Relaxed point defects in InGeS3 (P-31m)

Each is one defect in a periodic cell, named by the atoms that it adds and removes. Nearby atoms may have rearranged, and its site needn't be the most stable one. Unless it was free, the lattice is the bulk crystal's, which may come from another functional.

S in place of one In atom (Ge12In11S37, charge +1), relaxed in r2SCAN+rVV10:
60
Lattice="9.4465 5.4539 0 0 10.9078 0 0 0 13.0974" pbc="T T T"
In 0.009 7.286 0.003
In 3.169 12.721 0
In 6.297 14.54 0.015
Ge 0.04 0.03 1.143
Ge 3.109 5.461 1.175
Ge 6.315 10.87 1.176
S 1.948 3.58 1.633
S 8.406 7.426 1.601
S 8.531 10.782 1.637
S 5.281 5.415 1.716
S 2.042 7.341 1.689
S 5.222 8.997 1.678
S 2.193 10.901 1.683
S 5.253 12.753 1.721
S 8.372 14.531 1.695
S 4.234 3.591 4.833
S 0.983 5.477 4.844
S 7.29 5.484 4.834
S 7.393 9.04 4.842
S 1.084 1.884 4.864
S 4.226 7.339 4.87
S 1.099 9.044 4.857
S 4.134 10.922 4.852
S 7.384 12.782 4.853
Ge 0.002 0.001 5.381
Ge 3.144 5.454 5.379
Ge 6.298 10.902 5.379
In 6.292 3.637 6.534
In 6.3 7.268 6.547
In 9.442 9.095 6.548
In 3.153 12.722 6.548
In 0.003 7.266 6.55
In 3.147 9.093 6.562
Ge 3.148 5.451 7.717
Ge 9.445 5.455 7.718
Ge 6.303 10.909 7.715
S 2.067 3.567 8.234
S 5.312 5.427 8.241
S 8.349 7.319 8.25
S 5.226 9.025 8.243
S 5.206 12.773 8.242
S 8.359 14.48 8.225
S 2.051 7.31 8.262
S 2.158 10.894 8.261
S 8.463 10.887 8.255
S 4.249 3.559 11.406
S 7.254 5.472 11.401
S 4.192 7.311 11.392
S 1.1 9.076 11.376
S 4.184 10.896 11.381
S 7.407 12.798 11.422
S 1.007 1.984 11.463
S 0.927 5.376 11.466
S 7.521 9.029 11.483
Ge 3.137 5.407 11.936
Ge 9.418 5.477 11.904
Ge 6.341 10.917 11.943
In 6.267 7.248 13.088
In 3.154 9.092 13.081
S 9.428 9.086 13.094

S in place of one In atom (Ge12In11S37, charge -1), loosely relaxed in r2SCAN+rVV10:
60
Lattice="9.4465 5.4539 0 0 10.9078 0 0 0 13.0974" pbc="T T T"
In 6.345 14.514 0.015
In 6.427 7.165 0.336
Ge 3.119 5.369 1.116
Ge 0.015 10.818 1.228
Ge 6.256 10.898 1.16
S 8.515 10.723 1.456
S 8.474 14.257 1.531
S 2.059 7.267 1.618
S 2.003 3.572 1.698
S 2.211 10.844 1.675
S 5.222 12.762 1.712
S 5.255 5.314 1.777
S 5.233 9.038 1.778
S 8.273 6.948 2.118
S 0.963 5.488 4.842
S 4.223 7.336 4.845
S 1.047 9.071 4.808
S 4.115 10.948 4.84
S 1.047 1.89 4.869
S 4.226 3.588 4.873
S 7.224 5.449 4.917
S 7.37 9.054 4.856
S 7.355 12.797 4.86
Ge 3.13 5.46 5.368
Ge 9.403 5.465 5.389
Ge 6.274 10.919 5.379
In 3.118 1.834 6.548
In 3.121 9.113 6.493
In 9.423 9.103 6.55
In 9.424 12.753 6.528
In 6.277 3.652 6.598
In 6.273 7.282 6.571
Ge 3.118 5.488 7.709
Ge 9.431 5.472 7.729
Ge 6.281 10.928 7.716
S 2.043 3.601 8.227
S 2.048 7.386 8.176
S 5.196 9.05 8.233
S 2.155 10.905 8.224
S 8.446 10.904 8.242
S 5.266 5.465 8.28
S 8.331 7.335 8.264
S 5.179 12.785 8.253
S 8.363 14.492 8.261
S 1.279 5.743 11.002
S 1.056 1.918 11.337
S 1.149 9.138 11.35
S 7.409 12.755 11.329
S 4.319 3.579 11.407
S 4.145 10.933 11.371
S 7.315 5.506 11.505
S 4.498 7.359 11.582
S 7.473 9.023 11.621
Ge 3.25 5.497 11.867
Ge 6.276 10.954 11.92
Ge 0.049 0.073 11.977
In 0.159 7.178 12.832
S 9.08 9.258 13.016
In 2.998 1.913 13.08
In 3.187 9.069 13.076

S in place of one In atom (Ge12In11S37, charge -3), loosely relaxed in r2SCAN+rVV10:
60
Lattice="9.4465 5.4539 0 0 10.9078 0 0 0 13.0974" pbc="T T T"
In 2.715 1.895 0.015
In 6.135 3.575 0.023
S 8.759 9.879 0.104
In 6.324 7.222 0.155
Ge 2.944 5.336 1.034
Ge 9.24 16.163 1.13
S 1.736 7.183 1.423
Ge 5.952 10.897 1.35
S 8.252 14.155 1.452
S 4.906 8.929 1.625
S 1.962 10.756 1.638
S 4.796 12.778 1.64
S 5.104 5.397 1.656
S 1.926 3.589 1.805
S 8.178 7.004 1.89
S 7.575 10.883 2.798
S 4.305 10.927 4.737
S 1.247 9.107 4.847
S 1.244 1.89 4.893
S 4.43 3.635 4.865
S 1.12 5.521 4.871
S 4.429 7.322 4.863
Ge 6.585 10.93 4.923
S 7.408 5.496 4.988
S 7.564 13.074 5.048
S 7.602 8.815 5.065
Ge 3.298 5.475 5.355
Ge 0.135 10.94 5.447
In 3.353 9.135 6.449
In 3.351 12.731 6.452
In 0.164 3.649 6.617
In 0.156 7.345 6.571
In 6.469 7.278 6.722
In 6.455 14.605 6.712
Ge 6.477 10.947 7.366
Ge 3.269 5.49 7.696
Ge 0.198 10.943 7.794
S 2.251 3.567 8.191
S 2.259 7.421 8.16
S 5.384 9.145 8.179
S 2.38 10.92 8.206
S 8.57 10.941 8.182
S 5.345 12.727 8.154
S 5.403 5.473 8.343
S 8.544 7.324 8.385
S 8.561 14.535 8.358
S 1.273 5.611 10.704
S 0.945 1.793 11.285
S 0.975 9.016 11.264
S 7.158 12.736 11.32
S 4.182 3.502 11.368
S 7.162 5.467 11.415
S 3.991 10.915 11.426
S 4.354 7.329 11.452
S 7.577 9.209 11.666
Ge 3.14 5.428 11.771
Ge 9.342 5.431 11.889
Ge 6.104 10.925 12.062
In 9.418 12.339 12.561
In 2.967 9.017 12.969

S in place of one In atom (Ge12In11S37, charge -2, atomic moments summing to 0.7 μB), loosely relaxed in r2SCAN+rVV10:
60
Lattice="9.4465 5.4539 0 0 10.9078 0 0 0 13.0974" pbc="T T T"
In 2.652 1.946 0.007
In 6.063 3.631 0.04
In 6.229 7.227 0.187
Ge 9.186 5.348 1.132
Ge 2.899 5.4 1.084
Ge 5.861 10.951 1.365
S 1.708 7.25 1.496
S 8.189 14.247 1.498
S 4.839 8.974 1.635
S 4.727 12.836 1.648
S 5.052 5.425 1.718
S 1.903 10.83 1.652
S 1.802 3.66 1.755
S 8.116 7.103 1.877
S 7.592 10.903 2.663
S 4.376 10.888 4.721
S 1.313 1.846 4.877
S 4.477 3.588 4.852
S 7.486 5.438 4.943
S 1.182 5.473 4.865
S 4.464 7.293 4.865
S 1.325 9.043 4.868
Ge 6.648 10.878 4.91
S 7.672 8.805 4.987
S 7.641 12.982 5.004
Ge 3.354 5.431 5.36
Ge 0.21 10.889 5.427
In 3.408 9.09 6.482
In 3.41 12.686 6.459
In 0.224 3.605 6.59
In 0.219 7.277 6.59
In 6.516 7.232 6.652
In 6.502 14.55 6.662
Ge 6.526 10.888 7.351
Ge 3.337 5.434 7.7
Ge 0.24 10.894 7.773
S 5.411 12.682 8.141
S 2.295 3.527 8.2
S 2.296 7.33 8.221
S 5.443 9.074 8.162
S 2.423 10.867 8.204
S 8.619 10.882 8.169
S 5.479 5.423 8.31
S 8.577 7.279 8.332
S 8.595 14.486 8.326
S 1.116 5.602 10.91
S 0.927 1.789 11.24
S 0.934 9.055 11.285
S 4.111 3.559 11.381
S 7.097 5.511 11.434
S 3.972 10.945 11.417
S 7.136 12.793 11.376
S 4.266 7.376 11.457
S 7.457 9.231 11.629
Ge 3.094 5.484 11.826
Ge 9.285 5.472 11.887
Ge 6.061 10.991 12.089
In 9.34 12.548 12.719
In 2.911 9.093 12.996
S 8.851 9.815 13.015

S in place of one Ge atom (Ge11In12S37, charge +2), relaxed in r2SCAN+rVV10:
60
Lattice="9.4465 5.4539 0 0 10.9078 0 0 0 13.0974" pbc="T T T"
Ge 3.151 5.451 1.13
S 9.444 16.352 1.125
Ge 6.3 10.907 1.229
S 2.06 3.559 1.659
S 5.32 5.438 1.678
S 2.059 7.323 1.681
S 5.216 9.019 1.745
S 8.473 10.877 1.745
S 5.197 12.778 1.744
S 8.463 14.642 1.721
S 8.475 7.102 1.76
S 1.927 10.879 1.754
S 4.239 3.596 4.839
S 0.985 5.475 4.842
S 7.278 5.473 4.849
S 1.092 9.041 4.845
S 7.394 9.038 4.82
S 4.121 10.929 4.819
S 7.378 12.795 4.838
S 1.078 1.885 4.862
S 4.227 7.336 4.857
Ge 6.29 10.906 5.341
Ge 3.145 5.456 5.384
Ge 9.442 5.453 5.374
In 3.15 1.822 6.542
In 6.284 3.638 6.546
In 0.003 7.266 6.546
In 6.292 7.27 6.547
In 3.142 9.087 6.546
In 9.441 9.098 6.546
Ge 3.145 5.457 7.721
Ge 9.442 5.454 7.709
Ge 6.294 10.909 7.682
S 2.061 3.571 8.237
S 8.347 7.319 8.248
S 5.213 9.032 8.223
S 2.158 10.889 8.245
S 8.449 10.889 8.24
S 5.2 12.766 8.236
S 8.359 14.479 8.233
S 5.31 5.435 8.256
S 2.048 7.32 8.257
S 4.253 3.588 11.335
S 0.989 5.481 11.332
S 4.231 7.332 11.35
S 1.076 1.863 11.472
S 7.296 5.476 11.455
S 7.394 9.027 11.461
S 1.093 9.051 11.453
S 4.122 10.918 11.46
S 7.388 12.792 11.465
Ge 0 10.902 11.805
Ge 3.152 5.448 11.878
Ge 6.297 10.905 11.98
In 3.21 1.882 13.069
In 6.232 3.623 13.084
In 0.034 3.723 13.061
In 0.026 7.203 13.088
In 6.223 7.283 13.086
In 3.198 9.033 13.088

S in place of one Ge atom (Ge11In12S37, charge -2), loosely relaxed in r2SCAN+rVV10:
60
Lattice="9.4465 5.4539 0 0 10.9078 0 0 0 13.0974" pbc="T T T"
In 6.354 14.492 0.036
Ge 0.155 0.25 0.065
In 6.414 7.285 0.05
Ge 6.318 10.917 1.01
Ge 3.24 5.501 1.187
S 2.154 11.11 1.344
S 8.59 7.543 1.362
S 8.478 10.867 1.54
S 2.128 3.655 1.6
S 5.245 9.062 1.615
S 5.121 12.71 1.573
S 2.132 7.352 1.701
S 5.382 5.434 1.763
S 8.196 13.843 1.77
S 8.607 15.814 2.033
S 1.058 1.871 4.797
S 4.22 3.581 4.848
S 0.964 5.465 4.835
S 1.075 9.002 4.825
S 7.365 9.032 4.811
S 4.108 10.914 4.807
S 7.201 5.47 4.885
S 4.207 7.323 4.86
S 7.343 12.781 4.882
Ge 9.407 16.337 5.257
Ge 3.124 5.443 5.376
Ge 6.265 10.887 5.351
In 3.113 1.797 6.506
In 3.114 9.086 6.522
In 9.421 9.067 6.5
In 9.423 12.716 6.542
In 6.266 3.628 6.573
In 6.278 7.266 6.556
Ge 9.426 5.446 7.616
Ge 3.124 5.445 7.721
Ge 6.272 10.892 7.692
S 2.039 3.556 8.214
S 2.035 7.317 8.241
S 8.351 7.305 8.202
S 5.185 9.014 8.203
S 2.131 10.882 8.191
S 8.439 10.867 8.207
S 5.168 12.751 8.22
S 8.355 14.485 8.212
S 5.282 5.432 8.268
S 7.421 9.058 11.235
S 4.179 10.933 11.212
S 4.349 3.676 11.322
S 1.127 5.575 11.28
S 7.415 12.774 11.274
S 4.325 7.41 11.431
S 1.026 1.766 11.504
S 0.948 9.292 11.815
Ge 6.326 10.906 11.765
S 7.567 5.426 11.87
Ge 3.27 5.529 11.943
In 3.182 1.882 12.875
In 0.091 3.731 12.853
In 0.093 7.275 13.003
In 3.164 9.179 13.079

S in place of one Ge atom (Ge11In12S37, charge -4), loosely relaxed in r2SCAN+rVV10:
60
Lattice="9.4465 5.4539 0 0 10.9078 0 0 0 13.0974" pbc="T T T"
In 6.308 7.122 -0.001
In 3.03 8.997 0.076
Ge 0.063 10.932 0.053
Ge 6.243 10.72 1.028
Ge 3.079 5.348 1.212
S 8.473 7.179 1.371
S 2.166 10.975 1.425
S 2.048 3.451 1.617
S 5.172 8.865 1.626
S 8.39 10.568 1.61
S 5.106 12.56 1.57
S 5.236 5.316 1.715
S 7.799 13.749 1.673
S 1.963 7.18 1.767
S 9.319 15.065 1.956
Ge 0.084 0.238 4.498
S 7.471 9.216 4.838
S 4.201 11.115 4.85
S 7.102 5.567 4.922
S 7.44 12.939 4.932
S 4.332 3.781 5
S 1.053 5.681 5.003
S 4.284 7.496 4.986
S 1.242 8.999 4.966
S 1.357 2.385 5.053
Ge 6.354 11.057 5.361
Ge 3.21 5.621 5.546
In 6.41 7.404 6.537
In 0.091 3.808 6.64
In 6.386 3.845 6.635
In 0.089 7.491 6.641
In 3.17 9.298 6.573
In 3.202 2.018 6.66
Ge 0.083 0.204 7.059
Ge 6.351 11.048 7.701
Ge 3.222 5.647 7.899
S 8.458 7.413 8.113
S 2.129 11.079 8.135
S 8.483 14.765 8.135
S 5.273 9.168 8.212
S 8.499 11.046 8.283
S 5.278 12.908 8.29
S 2.15 3.782 8.449
S 5.384 5.616 8.403
S 2.124 7.504 8.414
S 7.317 8.887 11.239
S 4.065 10.754 11.236
S 4.175 3.545 11.305
S 7.279 12.608 11.265
S 0.954 5.393 11.352
S 0.957 1.586 11.544
S 4.185 7.261 11.469
S 7.502 5.268 11.8
S 0.865 9.053 11.84
Ge 6.212 10.734 11.774
Ge 3.097 5.393 11.968
In 9.409 8.941 12.928
In 3.125 12.61 12.902
In 6.158 14.43 12.978
In 9.325 12.518 13.093

S in place of one Ge atom (Ge11In12S37, charge +1, atomic moments summing to 0.7 μB), loosely relaxed in r2SCAN+rVV10:
60
Lattice="9.4465 5.4539 0 0 10.9078 0 0 0 13.0974" pbc="T T T"
In 3.194 9.069 0.007
In 9.424 12.669 0.02
Ge 3.177 5.502 1.141
Ge 6.3 10.882 1.165
S 0.082 0.105 1.335
S 2.101 3.614 1.635
S 8.184 14.217 1.626
S 5.344 5.447 1.664
S 8.531 7.317 1.702
S 2.059 7.355 1.686
S 5.226 8.998 1.71
S 8.456 10.786 1.722
S 2.136 11.057 1.679
S 5.151 12.708 1.715
S 7.272 5.471 4.833
S 1.079 9.045 4.832
S 7.382 9.036 4.835
S 4.119 10.925 4.835
S 1.072 1.879 4.863
S 4.231 3.591 4.852
S 0.975 5.473 4.854
S 4.22 7.333 4.871
S 7.367 12.784 4.857
Ge 9.43 5.45 5.377
Ge 3.135 5.452 5.389
Ge 6.281 10.9 5.361
In 6.287 3.638 6.544
In 6.295 7.266 6.545
In 3.129 9.094 6.543
In 9.427 9.086 6.545
In 3.139 12.717 6.547
In 9.436 12.726 6.547
Ge 3.136 5.455 7.726
Ge 9.435 5.451 7.713
Ge 6.284 10.905 7.699
S 2.053 3.569 8.236
S 5.304 5.433 8.25
S 8.342 7.314 8.25
S 5.203 9.024 8.221
S 2.15 10.885 8.249
S 8.445 10.883 8.237
S 5.191 12.769 8.237
S 8.353 14.479 8.237
S 2.039 7.322 8.252
S 4.263 3.615 11.337
S 0.995 5.507 11.352
S 4.236 7.357 11.354
S 7.393 9.008 11.404
S 4.131 10.903 11.4
S 7.37 12.744 11.363
S 1.081 1.86 11.46
S 7.363 5.483 11.523
S 1.083 9.091 11.539
Ge 3.162 5.483 11.895
Ge 6.3 10.883 11.911
Ge 0.034 0.024 12.066
In 3.21 1.881 13.016
In 0.039 3.702 13.025
In 6.248 7.281 13.074
In 6.267 14.496 13.07

S in place of one Ge atom (Ge11In12S37, charge -1, atomic moments summing to 0.7 μB), loosely relaxed in r2SCAN+rVV10:
60
Lattice="9.4465 5.4539 0 0 10.9078 0 0 0 13.0974" pbc="T T T"
Ge 6.322 10.921 1.017
Ge 3.212 5.518 1.149
S 8.578 7.434 1.319
S 2.156 11.128 1.311
S 2.128 3.648 1.575
S 5.255 9.067 1.626
S 8.487 10.858 1.553
S 5.183 12.764 1.559
S 5.367 5.457 1.692
S 2.086 7.358 1.683
S 8.101 13.917 1.807
S 8.98 15.666 2.005
S 1.051 1.858 4.843
S 7.365 9.02 4.823
S 4.101 10.907 4.826
S 4.216 3.575 4.858
S 0.957 5.461 4.858
S 7.244 5.451 4.875
S 4.203 7.318 4.87
S 1.068 9.01 4.87
S 7.343 12.764 4.903
Ge 3.119 5.437 5.391
Ge 6.259 10.872 5.369
Ge 9.417 16.337 5.375
In 3.115 9.08 6.55
In 9.412 9.064 6.533
In 3.113 12.699 6.535
In 6.267 3.622 6.574
In 6.277 7.253 6.55
In 9.42 12.708 6.572
Ge 3.123 5.441 7.734
Ge 9.421 5.44 7.719
Ge 6.265 10.885 7.708
S 2.036 3.552 8.231
S 8.326 7.303 8.242
S 5.184 9.003 8.218
S 2.137 10.873 8.244
S 8.43 10.861 8.234
S 5.168 12.749 8.234
S 8.34 14.47 8.248
S 5.287 5.427 8.265
S 2.033 7.309 8.263
S 7.422 9.07 11.241
S 4.17 10.947 11.236
S 4.314 3.714 11.272
S 1.089 5.58 11.265
S 7.399 12.791 11.276
S 4.307 7.434 11.399
S 1.053 1.805 11.455
S 7.57 5.437 11.808
S 0.956 9.269 11.796
Ge 6.318 10.914 11.77
Ge 3.233 5.564 11.902
In 3.206 1.921 12.862
In 0.089 3.728 12.857
Ge 0.174 0.267 12.998
In 0.041 7.257 12.989
In 6.295 14.537 13.016
In 6.387 7.316 13.087
In 3.174 9.176 13.084

S in place of one Ge atom (Ge11In12S37, charge -3, atomic moments summing to 0.7 μB), loosely relaxed in r2SCAN+rVV10:
60
Lattice="9.4465 5.4539 0 0 10.9078 0 0 0 13.0974" pbc="T T T"
Ge 0.123 0.247 0.05
In 3.096 9.195 0.07
In 9.36 12.742 0.056
Ge 6.293 10.917 1.037
Ge 3.132 5.547 1.198
S 8.532 7.386 1.354
S 2.241 11.193 1.407
S 2.1 3.655 1.616
S 5.228 9.058 1.639
S 8.442 10.778 1.605
S 5.181 12.776 1.566
S 5.288 5.509 1.707
S 2.009 7.369 1.765
S 7.874 14.016 1.794
S 9.438 15.321 2.008
S 7.406 9.018 4.838
Ge 0.006 10.862 4.789
S 4.143 10.907 4.847
S 1.199 2.037 4.897
S 4.253 3.582 4.939
S 7.096 5.4 4.89
S 1.002 5.46 4.948
S 4.237 7.314 4.938
S 7.387 12.742 4.926
S 1.188 8.815 4.96
Ge 6.297 10.862 5.377
Ge 3.159 5.44 5.49
In 0.027 3.591 6.567
In 6.33 7.224 6.552
In 0.017 7.258 6.643
In 3.139 9.082 6.602
In 3.131 12.709 6.568
In 6.319 14.533 6.606
Ge 0.007 10.886 7.255
Ge 6.3 10.874 7.716
Ge 3.167 5.445 7.839
S 8.399 7.243 8.129
S 2.095 10.893 8.148
S 5.227 8.988 8.23
S 8.403 14.534 8.174
S 2.085 3.567 8.341
S 5.33 5.427 8.346
S 8.458 10.848 8.266
S 5.208 12.736 8.261
S 2.076 7.306 8.372
S 4.255 3.749 11.312
S 7.374 9.076 11.25
S 4.127 10.949 11.256
S 7.35 12.805 11.294
S 0.997 5.605 11.358
S 1.014 1.77 11.535
S 4.233 7.457 11.45
S 7.558 5.463 11.816
Ge 6.275 10.928 11.787
S 0.911 9.257 11.873
Ge 3.147 5.591 11.956
In 3.185 1.93 12.889
In 0.036 3.692 12.914
In 6.25 3.715 13.021
In 6.35 7.322 13.087

S in place of one Ge atom (Ge11In12S37, charge -5, atomic moments summing to 0.7 μB), loosely relaxed in r2SCAN+rVV10:
60
Lattice="9.4465 5.4539 0 0 10.9078 0 0 0 13.0974" pbc="T T T"
In 9.309 12.551 0.01
In 2.994 8.994 0.089
Ge 0.052 10.928 0.06
Ge 6.226 10.718 1.012
Ge 3.081 5.34 1.223
S 8.417 7.209 1.433
S 2.192 10.963 1.486
S 5.097 12.561 1.546
S 2.043 3.45 1.633
S 5.162 8.859 1.609
S 8.382 10.585 1.568
S 5.234 5.307 1.724
S 7.749 13.774 1.702
S 1.948 7.157 1.782
S 9.354 15.011 2.022
Ge 0.079 0.201 4.335
S 7.479 9.223 4.843
S 7.123 5.557 4.899
S 4.206 11.128 4.871
S 7.446 12.943 4.944
S 4.334 3.783 5.02
S 1.061 5.682 5.016
S 4.295 7.506 4.984
S 1.261 9.012 4.975
S 1.35 2.36 5.071
Ge 6.36 11.061 5.374
Ge 3.221 5.635 5.552
In 6.421 7.401 6.528
In 0.1 3.804 6.648
In 6.399 3.848 6.642
In 3.178 9.308 6.599
In 3.199 2.022 6.679
In 0.093 7.497 6.65
Ge 0.093 0.212 6.983
Ge 6.361 11.052 7.714
Ge 3.233 5.658 7.9
S 8.457 7.413 8.092
S 2.126 11.086 8.134
S 8.491 14.767 8.121
S 5.288 9.168 8.215
S 8.51 11.047 8.29
S 5.286 12.912 8.299
S 5.396 5.624 8.398
S 2.129 7.512 8.414
S 2.157 3.799 8.453
S 7.321 8.881 11.234
S 4.067 10.76 11.248
S 7.282 12.599 11.246
S 4.163 3.548 11.316
S 0.934 5.39 11.379
S 1.006 1.673 11.485
S 4.171 7.255 11.487
S 7.456 5.272 11.747
S 0.884 8.988 11.803
Ge 6.217 10.727 11.761
Ge 3.077 5.388 11.98
In 9.412 8.9 12.936
In 3.086 12.604 12.913
In 6.171 14.439 12.95
In 6.313 7.099 13.094

Ge in place of one In atom (Ge25In23S72, charge -1), relaxed in r2SCAN+rVV10:
120
Lattice="12.5953 0 -6.5487 -6.2976 10.9078 -6.5487 6.2976 10.9078 6.5487" pbc="T T T"
Ge 6.281 10.908 -11.929
S 10.479 3.577 -8.308
S 7.38 9.033 -8.251
S 7.263 5.466 -8.229
S 4.225 7.33 -8.243
S 10.524 7.322 -8.236
S 1.079 9.033 -8.247
S -2.173 10.922 -8.243
S 4.125 10.905 -8.242
S 10.431 10.903 -8.244
S 1.076 12.782 -8.244
S 7.38 12.78 -8.242
S 4.232 14.483 -8.247
S 10.535 14.479 -8.245
S 7.281 16.359 -8.243
S 10.524 18.231 -8.248
Ge 9.445 5.435 -7.717
Ge -0.013 10.906 -7.718
Ge 6.295 10.902 -7.724
Ge 9.449 16.355 -7.719
In 9.51 1.856 -6.556
In 6.317 3.632 -6.553
In -3.155 9.108 -6.553
In 3.143 9.09 -6.551
In 3.138 12.725 -6.554
In 9.452 12.715 -6.552
In 6.298 14.54 -6.554
In 12.594 7.194 -6.544
In -0.006 7.28 -6.548
In 6.297 7.271 -6.55
In 9.46 9.072 -6.547
Ge 3.149 5.458 -5.377
Ge 9.458 5.466 -5.377
Ge -0.008 10.917 -5.382
Ge 6.297 10.909 -5.385
Ge 12.592 10.898 -5.38
Ge 3.151 16.361 -5.384
Ge 9.446 16.36 -5.381
S 8.368 3.583 -4.863
S 5.312 5.451 -4.852
S 2.063 7.335 -4.855
S 8.342 7.34 -4.865
S -1.086 9.035 -4.857
S 5.211 9.035 -4.858
S 11.521 9.021 -4.857
S -4.141 10.903 -4.86
S 2.162 10.906 -4.858
S 8.463 10.906 -4.861
S -1.099 12.78 -4.853
S 5.211 12.785 -4.859
S 11.512 12.777 -4.852
S 2.068 14.485 -4.862
S 8.364 14.48 -4.862
S 5.32 16.36 -4.862
S 11.613 16.351 -4.857
S 8.362 18.236 -4.859
S 11.511 19.913 -4.87
S 11.487 1.828 -4.801
S 11.584 5.496 -4.789
S 1.102 1.831 -1.756
S 4.229 3.586 -1.695
S 1.012 5.498 -1.749
S 7.283 5.452 -1.697
S 4.253 7.342 -1.679
S 10.531 7.332 -1.693
S 1.078 9.019 -1.694
S 7.387 9.033 -1.694
S 13.682 9.033 -1.702
S 4.132 10.907 -1.687
S 10.43 10.909 -1.696
S 16.735 10.908 -1.696
S 1.082 12.776 -1.694
S 7.381 12.783 -1.688
S 13.687 12.781 -1.696
S 4.234 14.48 -1.693
S 10.528 14.484 -1.695
S 0.983 16.354 -1.696
S 7.276 16.363 -1.691
S 4.23 18.234 -1.69
S 1.082 19.915 -1.686
Ge 3.139 5.465 -1.17
Ge 9.446 5.453 -1.175
Ge 0.005 10.893 -1.169
Ge 6.299 10.905 -1.163
Ge 12.601 10.913 -1.175
Ge 3.149 16.356 -1.17
Ge 9.444 16.359 -1.168
In 3.081 1.856 -0.002
Ge 0 3.632 0.001
In 6.276 3.628 0
In 6.298 7.271 0.001
In 12.601 7.279 -0.006
In 3.135 9.071 0.002
In 9.453 9.091 -0.002
In 15.751 9.108 -0.004
In 3.144 12.714 0.002
In 9.455 12.726 0.001
In 0 14.533 -0.002
In 6.298 14.542 0.002
In -0.002 18.177 -0.004
Ge 3.153 5.438 1.171
Ge 6.302 10.907 1.175
Ge 12.606 10.91 1.162
Ge 3.147 16.361 1.168
S 5.335 5.462 1.68
S 2.07 7.32 1.698
S 8.37 7.331 1.694
S 5.218 9.035 1.699
S 11.517 9.034 1.688
S 2.166 10.9 1.696
S 8.472 10.905 1.692
S 14.766 10.916 1.686
S 5.214 12.783 1.696
S 11.516 12.784 1.693
S 2.063 14.482 1.687
S 8.365 14.486 1.691
S 5.315 16.36 1.69
S 2.067 18.234 1.696
S 2.114 3.58 1.754
Ge 6.313 10.909 5.375
